Relaxed structures: P-6m2 ZrTe(10-11) on Pbam Ti9Se2(010)

5 cells of ZrTe(10-11) on 4 of Ti9Se2(010), with [01-1-1] along [101]; the film is strained by +0.5% and −2.3% in the plane and +0.7% along its normal. The learned potential PET-MAD placed the film on the substrate, for up to three pairs of terminations. DFT then relaxed up to 6 Å on each side of the interface, with the rest of the substrate held and the rest of the film rigid, and the same atoms of each slab alone.

The interface (16 Se, 25 Te, 72 Ti and 25 Zr atoms), relaxed in r2SCAN+rVV10:
138
Lattice="3.4688 6.7962 0 -10.4065 6.7962 0 0 0 40.32" pbc="T T F"
Se -8.675 6.756 6.978
Se -5.207 6.756 6.978
Se -1.738 6.756 6.978
Se 1.731 6.756 6.978
Ti -0.005 1.939 7.173
Ti -6.943 8.735 7.173
Ti -3.474 8.735 7.173
Ti -0.005 8.735 7.173
Ti -5.203 4.101 7.856
Ti -1.734 4.101 7.856
Ti 1.735 4.101 7.856
Ti -5.203 10.898 7.856
Ti -6.938 6.102 8.791
Ti -3.469 6.102 8.791
Ti 0 6.102 8.791
Ti -6.938 12.898 8.791
Ti -1.734 1.541 9.2
Ti -8.672 8.337 9.2
Ti -5.203 8.337 9.2
Ti -1.734 8.337 9.2
Ti -3.467 3.45 9.861
Ti 0.002 3.45 9.861
Ti -6.936 10.246 9.861
Ti -3.467 10.246 9.861
Ti -5.204 5.303 10.827
Ti -1.735 5.303 10.827
Ti 1.734 5.303 10.827
Ti -5.204 12.099 10.827
Ti 0 0.72 11.195
Ti -6.938 7.516 11.195
Ti -3.469 7.516 11.195
Ti 0 7.516 11.195
Ti -1.734 2.741 12.093
Ti -8.672 9.537 12.093
Ti -5.203 9.537 12.093
Ti -1.734 9.537 12.093
Se -8.672 6.918 12.975
Se -5.203 6.918 12.975
Se -1.734 6.918 12.975
Se 1.734 6.918 12.975
Ti -6.938 4.892 13.168
Ti -3.469 4.892 13.168
Ti 0 4.892 13.168
Ti -6.938 11.688 13.168
Ti 0 1.494 14.419
Ti -6.938 8.29 14.419
Ti -3.469 8.29 14.419
Ti 0 8.29 14.419
Se -5.203 3.52 14.612
Se -1.734 3.52 14.612
Se 1.734 3.52 14.612
Se -5.203 10.316 14.612
Ti -8.672 6.139 15.493
Ti -5.203 6.139 15.493
Ti -1.734 6.139 15.493
Ti 1.734 6.139 15.493
Ti -3.464 4.137 16.409
Ti -0.016 4.139 16.39
Ti -6.931 10.888 16.408
Ti -3.466 10.901 16.432
Ti -1.714 1.927 16.707
Ti -5.191 8.694 16.74
Ti -8.754 8.678 16.77
Ti -1.657 8.663 16.824
Ti -6.977 6.958 17.681
Ti -3.518 6.974 17.779
Ti -0.085 0.159 17.916
Ti 0.158 7.004 17.906
Ti 1.753 4.971 18.199
Ti -1.746 5.15 18.213
Ti -5.192 11.797 18.305
Ti -5.234 4.998 18.375
Ti -0.094 2.748 18.769
Ti -3.367 2.799 18.832
Ti -6.997 9.474 18.777
Ti -3.366 9.489 18.843
Ti -5.375 7.474 19.787
Ti -1.605 7.73 19.95
Ti -8.753 7.469 20.005
Ti 0.072 5.62 20.336
Ti -6.907 12.074 20.405
Se 1.621 3.472 20.505
Se -1.688 3.757 20.497
Ti -3.51 5.698 20.495
Ti 1.95 7.711 20.542
Ti -7.057 5.365 20.619
Se -5.18 10.03 20.561
Se -5.076 3.529 20.696
Zr -2.954 8.794 22.602
Te -0.323 7.297 22.681
Zr -2.921 3.254 22.771
Zr -6.123 7.473 22.765
Zr 1.059 4.808 22.895
Zr -6.111 13.009 22.891
Te -0.234 2.045 23.117
Te -3.646 6.019 23.232
Te -7.085 4.763 23.327
Te -6.995 10.136 23.335
Zr 1.777 7.39 25.23
Zr -1.607 6.026 25.263
Zr -8.611 8.762 25.302
Zr -5.086 4.697 25.352
Zr -5.069 10.134 25.363
Te -2.607 3.304 25.698
Te 0.867 4.666 25.748
Te -6.074 7.402 25.736
Te -2.573 8.717 25.657
Te -6.096 12.845 25.778
Zr -0.613 3.297 27.828
Zr -7.551 6.016 27.828
Zr -4.082 7.375 27.828
Zr -0.613 8.734 27.828
Zr -7.551 11.453 27.828
Te -5.057 4.642 28.238
Te -1.588 6.001 28.238
Te 1.881 7.361 28.238
Te -8.526 8.72 28.238
Te -5.057 10.079 28.238
Zr -3.077 4.653 30.423
Zr 0.392 6.012 30.423
Zr -10.015 7.372 30.423
Zr -6.546 8.731 30.423
Zr -3.077 10.09 30.423
Te -0.57 3.274 30.726
Te -7.508 5.992 30.726
Te -4.039 7.351 30.726
Te -0.57 8.71 30.726
Te -7.508 11.429 30.726
Zr -1.972 1.7 32.674
Zr 1.497 3.059 32.674
Zr -5.441 5.778 32.674
Zr -1.972 7.137 32.674
Zr -5.441 11.215 32.674
Te -2.966 4.514 33.42
Te 0.503 5.873 33.42
Te -9.903 7.232 33.42
Te -6.435 8.591 33.42
Te -2.966 9.95 33.42

The strained slab of P-6m2 ZrTe(10-11) alone (25 Te and 25 Zr atoms), relaxed in r2SCAN+rVV10:
50
Lattice="3.4688 6.7962 0 -10.4065 6.7962 0 0 0 24" pbc="T T F"
Te -0.277 2.245 6.708
Te -7.214 4.964 6.708
Te -3.745 6.323 6.708
Te -0.277 7.682 6.708
Te -7.214 10.401 6.709
Zr -2.809 3.635 6.948
Zr 0.661 4.994 6.948
Zr -6.277 7.712 6.948
Zr -2.808 9.072 6.948
Zr -6.278 13.149 6.948
Zr -5.14 4.707 8.991
Zr -1.671 6.066 8.992
Zr 1.798 7.425 8.992
Zr -8.609 8.784 8.992
Zr -5.14 10.143 8.992
Te -2.615 3.315 9.665
Te 0.853 4.674 9.665
Te -6.084 7.393 9.665
Te -2.615 8.752 9.665
Te -6.084 12.829 9.665
Zr -0.612 3.281 11.694
Zr -7.55 5.999 11.694
Zr -4.081 7.359 11.694
Zr -0.612 8.718 11.694
Zr -7.55 11.436 11.694
Te -5.056 4.626 12.104
Te -1.587 5.985 12.104
Te 1.881 7.344 12.104
Te -8.525 8.704 12.104
Te -5.056 10.063 12.104
Zr -3.076 4.637 14.289
Zr 0.393 5.996 14.289
Zr -10.014 7.355 14.289
Zr -6.545 8.714 14.289
Zr -3.076 10.074 14.289
Te -0.57 3.257 14.592
Te -7.507 5.976 14.592
Te -4.038 7.335 14.592
Te -0.57 8.694 14.592
Te -7.507 11.413 14.592
Zr -1.971 1.684 16.54
Zr 1.498 3.043 16.54
Zr -5.44 5.761 16.54
Zr -1.971 7.121 16.54
Zr -5.44 11.198 16.54
Te -2.965 4.497 17.286
Te 0.504 5.856 17.286
Te -9.903 7.216 17.286
Te -6.434 8.575 17.286
Te -2.965 9.934 17.286
